Relaxed structures from a DFT study of these cases:
- Hf on Zn's site near the interface of amorphous Al2O3 on amorphous InGaZn4O7
- Hf on Zn's site with added H near the interface of amorphous Al2O3 on amorphous InGaZn4O7

They can include metastable forms and reference structures, such as a clean host or a free molecule. Learned potentials proposed many of the starting structures, and made any amorphous part.

A periodic cell (Al52Ga11HHfIn11O155Zn43, charge +1), relaxed in r2SCAN:
274
Lattice="11 0 0 0 11 0 0 0 25.5228" pbc="T T T"
O 2.142 0.286 0
Al 3.582 1.314 0.054
Zn 3.536 4.352 0.068
Zn 0.522 1.297 0.202
O 5.485 3.87 0.163
O 8.545 7.721 0.177
Al 10.633 4.555 0.327
Zn 2.268 6.892 0.3
Zn 5.034 8.615 0.346
Ga 6.615 0.439 0.476
Zn 10.488 7.886 0.491
In 7.466 5.765 0.643
O 6.973 9.677 0.579
O 3.148 8.791 0.772
Zn 8.618 2.189 1.396
O 5.89 7.19 1.381
O 2.924 5.562 1.45
O 3.91 1.825 1.718
O 10.42 1.485 1.852
O 7.727 3.817 1.998
O 6.834 1.285 2.092
O 10.797 4.418 2.121
In 7.692 8.377 2.126
O 0.786 7.599 2.156
In 5.675 3.107 2.255
Zn 4.404 6.482 2.374
O 8.348 6.431 2.502
Zn 1.265 5.703 2.56
Zn 2.335 8.845 2.593
Zn 10.706 10.831 2.84
O 9.501 9.302 2.959
Ga 3.035 0.893 3.079
O 1.664 10.615 3.085
Zn 0.327 2.73 3.17
O 4.819 4.788 3.263
In 8.94 4.681 3.496
O 3.737 7.862 3.637
Zn 10.534 7.756 3.698
O 6.928 9.522 3.684
Zn 6.362 0.509 3.783
O 2.143 2.381 3.849
O 4.429 10.89 3.768
O 5.378 2.401 4.435
O 1.894 5.448 4.423
Zn 5.16 9 4.386
In 3.38 3.873 4.642
Ga 8.637 9.933 4.627
O 10.217 3.283 4.731
Zn 5.761 5.671 4.699
O 10.297 0.067 4.84
O 9.901 6.174 4.763
O 0.873 8.354 5.043
O 7.51 4.797 5.088
Zn 2.529 7.264 5.09
O 7.695 0.435 5.331
Zn 1.109 10.31 5.263
O 6.434 7.247 5.477
Zn 4.442 0.749 5.562
In 0.283 4.917 5.745
Ga 8.224 6.646 5.742
O 8.937 8.463 5.709
Zn 9.449 1.592 5.85
O 2.602 0.394 6.024
O 4.637 4.669 6.074
In 6.46 3.242 6.153
O 5.081 9.724 6.249
Zn 1.511 1.771 6.622
O 1.768 3.686 6.667
O 3.332 7.684 6.797
In 10.732 8.227 6.905
Zn 6.622 10.835 6.877
Zn 5.326 7.897 6.979
O 5.442 1.512 7.083
O 8.282 2.517 7.22
Zn 3.137 9.704 7.247
O 8.736 6.092 7.432
O 0.587 6.294 7.411
O 1.116 9.699 7.445
O 10.837 1.502 7.483
Zn 4.613 5.091 7.974
O 6.195 3.984 8.209
Zn 2.336 6.883 8.209
Zn 9.809 2.791 8.478
Ga 1.841 3.881 8.52
Zn 7.25 5.568 8.546
O 5.643 6.765 8.512
Zn 4.187 1.355 8.553
O 7.094 10.242 8.604
Zn 0.34 10.99 8.631
Zn 6.981 2.275 8.737
In 8.663 8.892 8.713
Zn 10.133 5.838 8.819
O 3.933 10.444 8.889
O 2.576 2.285 9.041
O 3.031 5.159 9.129
O 0.149 4.095 9.319
O 9.752 10.455 9.769
O 2.474 7.807 9.855
O 5.705 1.463 9.98
Zn 5.699 10.4 9.973
O 8.649 2.316 10.089
O 8.38 5.36 10.087
O 1.312 0.1 10.334
Zn 5.656 7.458 10.288
O 10.607 7.003 10.43
O 7.647 7.991 10.494
In 2.948 9.719 10.629
Ga 8.689 0.584 10.752
In 2.257 1.81 11.102
Ga 1.287 7.305 11.117
H 7.479 9.533 11.079
Ga 8.359 3.817 11.25
Zn 3.574 5.168 11.151
O 4.879 8.988 11.188
Zn 0.447 4.452 11.349
Zn 10.941 10.174 11.415
O 7.329 10.464 11.429
Ga 5.412 2.45 11.477
O 6.542 3.889 11.508
Hf 8.927 6.914 11.56
O 3.768 3.281 11.688
O 3.622 0.392 11.827
O 5.027 6.285 11.815
O 9.717 4.928 12.041
O 1.804 5.763 12.048
O 1.269 8.9 12.031
O 0.695 2.71 12.153
O 9.693 0.415 12.332
O 9.507 8.59 12.636
Zn 6.327 5.332 12.838
O 8.445 2.65 12.9
Zn 4.777 7.956 12.921
O 5.686 1.605 13.209
Ga 10.195 2.078 13.215
Zn 8.33 10.03 13.176
Al 4.174 0.526 13.469
O 8.028 6.317 13.483
Zn 0.163 8.564 13.671
O 3.04 7.537 13.851
Zn 4.308 3.266 14.045
Zn 9.702 5.31 13.959
Al 2.064 6.061 14.044
Ga 7.12 2.473 14.16
Zn 1.6 2.669 14.211
O 0.262 6.652 14.225
O 6.263 8.259 14.176
O 3.212 1.648 14.312
O 2.724 4.41 14.261
O 4.259 9.971 14.344
O 0.275 1.198 14.365
O 6.199 4.121 14.367
O 10.465 3.663 14.465
O 7.28 10.595 14.636
O 1.288 9.615 14.857
Al 7.563 7.342 14.955
Al 2.91 8.901 14.96
Al 5.834 9.706 15.249
Al 0.397 10.99 15.56
O 7.803 1.895 15.779
O 9.078 7.838 15.765
O 9.726 10.426 15.936
Al 8.14 0.198 16.028
O 4.364 5.691 16.016
O 1.849 6.01 15.997
O 4.594 3.232 16.147
Al 5.902 4.774 16.094
Al 0.218 6.705 16.068
Al 10.755 3.746 16.175
Al 2.987 4.414 16.169
O 6.912 6.337 16.231
O 1.492 3.245 16.277
O 5.361 0.143 16.541
O 10.088 5.416 16.552
O 3.209 8.395 16.607
O 6.447 8.898 16.721
O 7.381 4.128 17.003
Al 9.733 8.957 16.951
O 0.894 0.533 17.07
Al 4.836 1.762 17.1
O 0.339 8.188 17.062
O 9.841 2.824 17.278
Al 3.514 6.486 17.415
Al 8.501 5.389 17.515
Al 1.616 1.983 17.558
Al 7.942 2.517 17.577
O 7.744 0.046 17.753
Al 6.423 7.471 17.829
Al 1.93 8.643 17.845
O 3.285 1.513 17.932
O 3.073 4.712 17.942
Al 6.087 10.252 17.997
O 6.147 2.319 18.21
O 5.033 6.533 18.428
O 7.779 6.612 18.584
O 2.414 7.178 18.629
O 9.461 9.413 18.651
O 2.219 10.032 18.84
O 1.083 2.93 18.939
O 8.758 1.907 19.149
Al 10.179 3.068 19.13
O 9.16 4.576 19.064
O 5.941 8.815 19.077
O 5.088 0.136 19.33
Al 8.94 0.138 19.269
Al 3.328 0.339 19.267
Al 2.499 4.177 19.503
Al 5.719 3.075 19.729
O 6.439 4.671 20.045
O 3.917 3.074 20.107
O 1.109 5.281 20.063
Al 5.174 5.907 20.082
O 0.71 8.4 20.123
Al 9.98 8.479 20.051
Al 8.179 5.601 20.15
O 10.656 0.245 20.256
Al 1.993 6.943 20.335
Al 1.163 10.13 20.422
O 9.349 6.956 20.469
O 3.548 5.552 20.633
Al 5 8.625 20.572
O 7.731 10.773 20.553
O 2.424 0.41 20.796
Al 6.092 0.329 20.893
O 10.509 3.027 20.958
O 3.27 8.314 20.977
O 5.886 2.056 21.16
O 5.822 7.143 21.186
Al 0.545 4.366 21.435
O 9.492 9.161 21.63
Al 10.719 1.418 21.677
O 5.249 9.969 21.654
Al 4.232 2.604 21.851
O 8.338 5.524 22.014
O 2.153 3.75 22.055
O 1.796 6.609 22.14
Al 9.003 7.275 22.186
Al 8.38 10.451 22.225
O 0.917 10.048 22.358
O 9.204 1.102 22.512
Al 3.253 5.314 22.517
Al 2.32 0.297 22.589
Al 2.934 8.05 22.748
O 3.932 1.125 22.778
O 4.676 4.06 22.811
O 1.04 1.594 22.942
O 6.8 0.3 22.968
O 10.753 4.803 22.975
O 7.605 7.909 23.006
Al 5.94 7.203 23.079
O 4.173 6.812 23.161
Al 8.914 4.562 23.338
O 10.401 7.474 23.277
O 7.515 3.352 23.391
Al 10.586 9.285 23.386
Al 5.029 10.535 23.384
Al 7.865 1.635 23.532
O 3.217 9.822 23.492
Al 0.771 6.339 23.665
Al 1.614 3.238 23.784
O 8.932 9.921 23.889
Al 6.001 4.186 23.99
O 2.252 5.074 24.107
O 5.721 8.852 24.076
O 6.493 5.851 24.189
O 1.89 7.846 24.215
Al 7.688 8.847 24.564
O 2.989 2.707 24.772
Al 2.074 9.541 25.015
O 5.007 0.377 25.082
O 0.354 3.128 25.107
O 9.03 4.722 25.111
O 0.257 9.517 25.099
O 7.988 1.413 25.251
O 0.317 6.128 25.45

A periodic cell (Al52Ga11HHfIn11O155Zn43, charge +2, net moment 1 μB), relaxed in r2SCAN:
274
Lattice="11 0 0 0 11 0 0 0 25.5228" pbc="T T T"
O 2.185 0.307 0.004
Al 3.623 1.343 0.029
Zn 3.569 4.375 0.035
O 5.509 3.873 0.149
Zn 0.552 1.309 0.179
O 8.564 7.76 0.201
Al 10.68 4.569 0.332
Zn 2.305 6.917 0.294
Zn 10.528 7.89 0.397
Zn 5.099 8.649 0.384
Ga 6.652 0.502 0.498
In 7.562 5.838 0.638
O 7.009 9.732 0.606
O 3.21 8.815 0.771
Zn 8.619 2.325 1.381
O 2.995 5.592 1.437
O 6.026 7.217 1.456
O 3.956 1.877 1.691
O 10.417 1.559 1.821
O 7.747 4.008 2.019
O 6.879 1.381 2.102
O 10.834 4.467 2.133
O 0.854 7.61 2.078
In 5.7 3.203 2.234
In 7.736 8.473 2.164
Zn 4.455 6.535 2.362
Zn 1.339 5.709 2.535
O 8.714 6.625 2.61
Zn 2.342 8.887 2.572
Zn 10.643 10.903 2.772
Ga 3.053 0.965 3.018
O 1.66 10.695 2.994
O 9.511 9.36 3.073
Zn 0.338 2.776 3.153
O 4.865 4.88 3.294
Zn 10.465 7.659 3.462
In 8.944 4.795 3.581
O 3.797 7.935 3.607
O 6.973 9.625 3.738
Zn 6.343 0.665 3.834
O 2.158 2.413 3.835
O 4.404 10.995 3.829
O 5.498 2.524 4.372
O 1.909 5.474 4.43
Zn 5.213 9.057 4.384
In 3.426 3.877 4.631
O 10.186 3.384 4.703
Ga 8.658 10.048 4.72
O 10.297 0.186 4.806
Zn 5.785 5.744 4.754
O 0.966 8.449 4.803
Zn 2.6 7.285 5.02
Zn 1.115 10.414 4.984
O 9.927 6.442 5.088
O 7.589 4.977 5.252
O 7.693 0.55 5.38
O 6.424 7.372 5.505
Zn 4.28 0.576 5.679
In 0.339 4.863 5.749
Zn 9.444 1.654 5.883
Ga 8.173 6.814 5.886
In 6.456 3.268 6.149
O 4.653 4.718 6.067
O 2.431 0.21 6.167
O 8.877 8.79 6.157
O 5.066 9.747 6.252
In 10.865 8.044 6.528
O 1.785 3.608 6.67
O 3.251 7.666 6.802
Zn 1.536 1.685 6.918
Zn 6.579 10.916 6.862
O 5.334 1.548 7.025
Zn 5.231 7.96 7.011
O 8.28 2.608 7.236
Zn 2.92 9.607 7.356
O 10.751 1.37 7.539
O 0.515 6.207 7.459
O 0.962 9.262 7.75
O 8.601 6.749 7.754
Zn 4.574 5.11 7.957
O 6.182 4.026 8.2
Zn 2.246 6.894 8.253
Zn 9.818 2.746 8.524
Ga 1.844 3.873 8.521
O 5.589 6.795 8.51
Zn 4.178 1.316 8.563
In 8.33 8.723 8.587
O 6.968 10.229 8.586
Zn 0.198 10.792 8.589
Zn 7.181 5.601 8.667
Zn 6.969 2.343 8.77
O 2.485 2.186 8.933
Zn 10.134 5.769 8.887
O 3.839 10.404 8.903
O 3.02 5.136 9.123
O 0.163 4.032 9.346
O 9.594 10.123 9.636
O 2.54 7.692 9.943
O 5.676 1.446 9.958
O 8.47 5.192 9.995
Zn 5.596 10.384 10.012
O 8.612 2.181 10.068
O 1.184 0.011 10.289
Zn 5.498 7.413 10.312
O 10.575 7.003 10.427
O 7.572 7.834 10.456
Ga 8.62 0.398 10.605
In 2.864 9.662 10.659
In 2.166 1.731 11.023
Ga 1.262 7.239 11.14
H 7.378 9.41 11.072
Zn 3.528 5.127 11.168
O 4.821 8.966 11.22
Ga 8.357 3.709 11.252
Zn 0.421 4.394 11.382
Zn 10.841 10.015 11.353
O 7.256 10.351 11.386
Ga 5.357 2.449 11.457
O 3.685 3.216 11.549
O 6.534 3.863 11.47
Hf 8.903 6.862 11.567
O 3.533 0.349 11.81
O 4.987 6.233 11.845
O 9.674 4.891 12.039
O 1.224 8.843 12.03
O 0.643 2.635 12.114
O 1.762 5.702 12.066
O 9.631 0.329 12.19
O 9.466 8.547 12.607
Zn 6.315 5.285 12.843
O 8.425 2.582 12.89
Zn 4.767 7.92 12.955
Ga 10.162 1.963 13.142
Zn 8.272 9.991 13.144
O 5.628 1.592 13.181
Al 4.113 0.497 13.447
O 8.014 6.283 13.481
Zn 0.123 8.531 13.682
O 3.02 7.505 13.842
Zn 9.69 5.25 13.969
Al 2.046 6.024 14.046
Zn 4.298 3.205 14.117
O 6.292 8.277 14.147
Ga 7.095 2.417 14.155
Zn 1.547 2.64 14.189
O 2.727 4.374 14.244
O 0.234 6.621 14.202
O 0.238 1.106 14.293
O 3.162 1.615 14.305
O 4.246 9.948 14.336
O 10.484 3.599 14.438
O 6.198 4.079 14.365
O 7.271 10.624 14.609
Al 7.565 7.329 14.949
O 1.271 9.57 14.855
Al 2.897 8.868 14.956
Al 5.834 9.714 15.238
Al 0.386 10.955 15.543
O 7.803 1.885 15.776
O 9.097 7.807 15.752
O 9.716 10.393 15.93
Al 8.142 0.185 16.022
O 4.353 5.671 16.003
O 1.818 5.976 15.967
Al 0.191 6.689 16.049
Al 5.902 4.762 16.093
O 4.596 3.212 16.157
Al 10.752 3.713 16.154
Al 2.964 4.41 16.162
O 6.88 6.337 16.209
O 1.49 3.221 16.264
O 5.368 0.132 16.536
O 10.077 5.381 16.519
O 3.211 8.367 16.599
O 6.484 8.9 16.699
O 0.892 0.531 17.037
O 7.385 4.123 17.008
Al 9.732 8.932 16.955
Al 4.846 1.748 17.115
O 0.336 8.158 17.066
O 9.838 2.813 17.276
Al 3.541 6.473 17.421
Al 8.531 5.355 17.529
Al 1.623 1.967 17.552
Al 7.947 2.501 17.576
O 7.755 0.055 17.751
Al 6.447 7.457 17.805
Al 1.932 8.624 17.842
O 3.291 1.5 17.934
O 3.072 4.708 17.931
Al 6.108 10.241 17.988
O 6.157 2.312 18.214
O 5.064 6.513 18.418
O 7.812 6.608 18.558
O 2.441 7.171 18.629
O 9.473 9.416 18.65
O 2.223 10.028 18.822
O 1.094 2.922 18.931
Al 10.194 3.061 19.131
O 9.191 4.579 19.075
O 5.959 8.801 19.058
O 8.767 1.909 19.158
O 5.105 0.121 19.324
Al 8.957 0.141 19.269
Al 3.344 0.319 19.257
Al 2.516 4.171 19.495
Al 5.747 3.085 19.73
O 6.474 4.679 20.049
O 3.946 3.091 20.103
O 1.139 5.281 20.064
Al 5.206 5.915 20.084
O 0.732 8.399 20.118
Al 10.002 8.492 20.054
Al 8.203 5.611 20.153
O 10.678 0.245 20.253
Al 2.025 6.945 20.334
Al 1.188 10.129 20.416
O 9.352 6.979 20.471
O 3.578 5.569 20.633
Al 5.034 8.634 20.569
O 7.753 10.772 20.557
O 2.454 0.406 20.787
Al 6.112 0.334 20.878
O 10.533 3.027 20.958
O 3.302 8.331 20.969
O 5.91 2.059 21.157
O 5.859 7.152 21.185
Al 0.574 4.361 21.427
O 9.529 9.175 21.642
Al 10.745 1.419 21.673
O 5.293 9.971 21.663
Al 4.258 2.621 21.851
O 2.189 3.756 22.048
O 8.371 5.54 22.025
O 1.829 6.629 22.137
Al 9.029 7.289 22.193
Al 8.403 10.462 22.231
O 0.957 10.051 22.35
O 9.232 1.11 22.514
Al 3.291 5.331 22.509
Al 2.354 0.306 22.578
Al 2.967 8.07 22.742
O 3.963 1.138 22.776
O 4.717 4.081 22.807
O 1.068 1.599 22.938
O 6.834 0.311 22.988
O 10.793 4.808 22.969
O 7.636 7.931 23.015
Al 5.974 7.22 23.084
O 4.208 6.834 23.16
Al 8.96 4.568 23.334
O 10.429 7.486 23.292
O 7.555 3.373 23.391
Al 10.618 9.306 23.37
Al 5.07 10.557 23.388
Al 7.898 1.653 23.534
O 3.259 9.839 23.492
Al 0.811 6.347 23.652
Al 1.641 3.251 23.77
O 8.965 9.938 23.9
Al 6.043 4.211 23.988
O 2.288 5.092 24.095
O 5.766 8.868 24.106
O 6.525 5.879 24.214
O 1.925 7.867 24.215
Al 7.705 8.884 24.567
O 3.018 2.727 24.75
Al 2.122 9.563 25.01
O 5.052 0.401 25.089
O 0.392 3.146 25.105
O 9.073 4.736 25.117
O 0.297 9.548 25.087
O 8.024 1.468 25.261
O 0.356 6.133 25.432

A periodic cell (Al52Ga11HHfIn11O155Zn43, charge +1), relaxed in r2SCAN:
274
Lattice="11 0 0 0 11 0 0 0 25.5228" pbc="T T T"
Al 3.62 1.346 0.045
Zn 3.574 4.399 0.038
Zn 0.552 1.322 0.17
O 5.514 3.88 0.153
O 8.565 7.759 0.164
Al 10.676 4.578 0.338
Zn 2.252 6.962 0.363
Zn 10.515 7.904 0.423
Zn 5.093 8.636 0.377
Ga 6.642 0.489 0.504
O 7 9.72 0.584
In 7.559 5.817 0.652
O 3.213 8.841 0.785
Zn 8.633 2.267 1.405
O 2.999 5.604 1.431
O 6.009 7.204 1.425
O 3.982 1.83 1.709
O 10.442 1.534 1.819
O 7.776 3.945 2.016
O 6.887 1.337 2.115
O 10.865 4.453 2.13
O 0.902 7.594 2.091
In 7.758 8.443 2.121
In 5.725 3.173 2.24
Zn 4.469 6.517 2.375
O 8.654 6.562 2.529
Zn 1.37 5.682 2.572
Zn 2.407 8.872 2.621
Zn 10.718 10.871 2.762
O 9.568 9.331 2.963
O 1.7 10.661 3.035
Ga 3.097 0.926 3.062
Zn 0.369 2.741 3.149
O 4.858 4.843 3.272
Zn 10.53 7.673 3.513
In 8.991 4.764 3.557
O 3.844 7.91 3.642
O 7.001 9.593 3.668
O 2.186 2.389 3.821
Zn 6.335 0.623 3.858
O 4.423 10.933 3.874
O 5.506 2.502 4.346
O 1.981 5.445 4.438
Zn 5.338 8.94 4.462
In 3.46 3.815 4.648
Ga 8.684 10.007 4.623
O 10.236 3.331 4.683
Zn 5.782 5.683 4.739
O 10.322 0.141 4.791
O 9.997 6.285 4.939
O 0.988 8.387 4.855
Zn 2.644 7.266 5.063
Zn 1.114 10.351 5.057
O 7.591 4.935 5.179
O 7.724 0.471 5.348
O 6.409 7.312 5.469
Zn 4.304 0.41 5.748
In 0.387 4.817 5.719
Ga 8.199 6.749 5.797
O 8.949 8.591 5.818
Zn 9.472 1.611 5.886
In 6.474 3.206 6.135
O 4.671 4.671 6.073
O 2.431 0.193 6.208
O 5.269 9.715 6.31
In 10.813 7.987 6.575
O 1.814 3.567 6.657
O 3.333 7.715 6.826
Zn 6.711 10.912 6.943
O 5.332 1.492 6.994
Zn 1.504 1.638 7.008
O 8.257 2.552 7.118
Zn 5.352 7.932 7.101
O 0.612 6.188 7.401
Zn 2.837 9.579 7.433
O 10.697 1.47 7.611
O 8.727 6.576 7.601
O 0.871 9.349 7.657
Zn 4.642 4.994 7.989
O 6.195 3.884 8.199
Zn 2.351 6.816 8.213
Zn 4.184 1.317 8.533
Ga 1.893 3.866 8.507
Zn 7.295 5.463 8.541
O 5.651 6.647 8.538
In 8.019 8.7 8.533
Zn 9.648 2.907 8.553
Zn 0.042 10.809 8.578
Zn 6.944 2.142 8.751
Zn 10.184 5.754 8.829
O 2.502 2.172 8.915
O 3.859 10.387 8.897
O 7.16 10.97 8.852
O 3.076 5.125 9.121
O 0.293 4.066 9.371
O 8.7 4.582 9.501
O 9.578 9.942 9.646
O 2.453 7.714 9.878
O 5.478 1.53 10.054
O 8.555 2.069 10.093
Zn 5.543 10.5 10.111
O 1.161 0.032 10.231
Zn 5.466 7.335 10.318
Ga 8.434 0.237 10.358
O 10.489 6.985 10.401
O 7.492 7.592 10.609
In 2.825 9.669 10.641
In 2.128 1.748 10.995
Ga 8.321 3.653 11.138
Ga 1.183 7.255 11.075
Zn 3.441 5.166 11.205
O 4.773 8.936 11.177
H 7.201 9.297 11.21
Zn 0.312 4.433 11.342
Zn 10.79 10.049 11.272
O 7.164 10.252 11.449
Ga 5.299 2.594 11.486
O 6.531 3.967 11.452
O 3.592 3.27 11.607
Hf 8.941 7.018 11.727
O 3.437 0.335 11.845
O 9.504 4.969 11.93
O 4.905 6.24 11.899
O 1.162 8.861 11.969
O 9.518 0.315 12.059
O 0.566 2.655 12.061
O 1.67 5.743 12.055
O 9.446 8.646 12.733
Zn 6.32 5.361 12.847
O 8.42 2.658 12.916
Zn 4.72 7.95 12.949
Ga 10.095 1.861 12.971
Zn 8.255 10.146 13.133
O 5.557 1.686 13.209
Al 4.033 0.56 13.462
O 7.998 6.329 13.567
Zn 0.172 8.613 13.67
O 2.952 7.563 13.839
Zn 9.593 5.202 13.91
Al 1.962 6.077 14.027
Zn 1.437 2.729 14.141
Zn 4.234 3.25 14.124
Ga 7.07 2.483 14.161
O 2.69 4.445 14.236
O 0.155 6.694 14.161
O 6.231 8.298 14.175
O 0.117 1.153 14.258
O 3.053 1.677 14.294
O 10.569 3.728 14.44
O 6.177 4.142 14.37
O 4.211 10.011 14.351
O 7.235 10.662 14.627
O 1.272 9.662 14.851
Al 7.526 7.391 15
Al 2.876 8.917 14.964
Al 5.797 9.753 15.24
Al 0.344 0.028 15.523
O 7.766 1.927 15.789
O 9.069 7.838 15.813
O 1.722 6.02 15.938
O 9.687 10.443 15.94
Al 8.109 0.229 16.031
O 4.309 5.723 16.01
Al 0.091 6.763 16.006
Al 2.899 4.485 16.144
Al 5.861 4.805 16.093
O 4.577 3.256 16.155
Al 10.751 3.812 16.164
O 6.836 6.385 16.247
O 1.474 3.273 16.273
O 5.34 0.171 16.548
O 10.035 5.447 16.559
O 3.192 8.4 16.604
O 6.451 8.933 16.704
O 0.863 0.592 17.017
O 7.352 4.173 17.013
O 0.319 8.219 17.05
Al 9.718 8.993 16.971
Al 4.829 1.794 17.115
O 9.823 2.884 17.263
Al 3.527 6.518 17.439
Al 1.609 2.015 17.538
Al 8.497 5.402 17.544
Al 7.936 2.562 17.568
O 7.731 0.065 17.76
Al 6.422 7.492 17.819
Al 1.905 8.658 17.835
O 3.273 1.536 17.933
O 3.033 4.761 17.924
Al 6.081 10.275 17.992
O 6.145 2.346 18.218
O 5.04 6.547 18.436
O 7.777 6.641 18.591
O 2.418 7.213 18.638
O 9.462 9.45 18.668
O 2.19 10.065 18.816
O 1.08 2.955 18.932
O 8.764 1.934 19.134
Al 10.181 3.096 19.123
O 9.156 4.601 19.087
O 5.934 8.835 19.065
O 5.081 0.153 19.33
Al 8.938 0.169 19.268
Al 3.32 0.352 19.254
Al 2.496 4.203 19.488
Al 5.728 3.109 19.735
O 3.926 3.119 20.096
O 6.452 4.7 20.064
O 1.123 5.308 20.075
Al 5.19 5.938 20.094
O 0.718 8.426 20.131
Al 9.989 8.512 20.061
Al 8.182 5.637 20.166
O 10.664 0.274 20.261
Al 2.008 6.974 20.343
Al 1.167 10.158 20.421
O 9.351 6.994 20.477
O 3.562 5.591 20.636
Al 5.016 8.656 20.576
O 7.739 10.806 20.56
O 2.439 0.427 20.791
Al 6.094 0.359 20.884
O 10.519 3.049 20.956
O 3.288 8.351 20.98
O 5.885 2.083 21.16
O 5.846 7.176 21.188
Al 0.566 4.377 21.434
O 9.515 9.196 21.643
Al 10.733 1.444 21.677
O 5.276 9.995 21.663
Al 4.227 2.643 21.849
O 2.184 3.763 22.048
O 8.361 5.558 22.032
O 1.821 6.649 22.147
Al 9.027 7.305 22.198
Al 8.393 10.485 22.231
O 0.941 10.075 22.358
O 9.222 1.132 22.519
Al 3.279 5.346 22.514
Al 2.34 0.321 22.586
O 3.944 1.158 22.779
O 4.702 4.095 22.811
Al 2.961 8.08 22.756
O 1.058 1.619 22.943
O 6.823 0.328 22.985
O 10.782 4.828 22.97
O 7.626 7.948 23.004
Al 5.967 7.23 23.086
O 4.202 6.84 23.16
Al 8.951 4.583 23.338
O 10.43 7.506 23.29
O 7.547 3.384 23.391
Al 10.61 9.323 23.381
Al 5.058 10.567 23.391
Al 7.886 1.665 23.544
O 3.246 9.851 23.494
Al 0.809 6.363 23.666
Al 1.643 3.267 23.782
O 8.957 9.956 23.898
Al 6.035 4.221 23.989
O 2.274 5.095 24.094
O 5.748 8.875 24.092
O 6.523 5.887 24.207
O 1.929 7.872 24.236
Al 7.699 8.892 24.557
O 3.012 2.74 24.778
Al 2.119 9.572 25.022
O 5.046 0.411 25.081
O 0.382 3.157 25.1
O 9.072 4.741 25.116
O 0.292 9.553 25.096
O 8.012 1.464 25.266
O 0.34 6.148 25.437
O 2.178 0.319 25.516
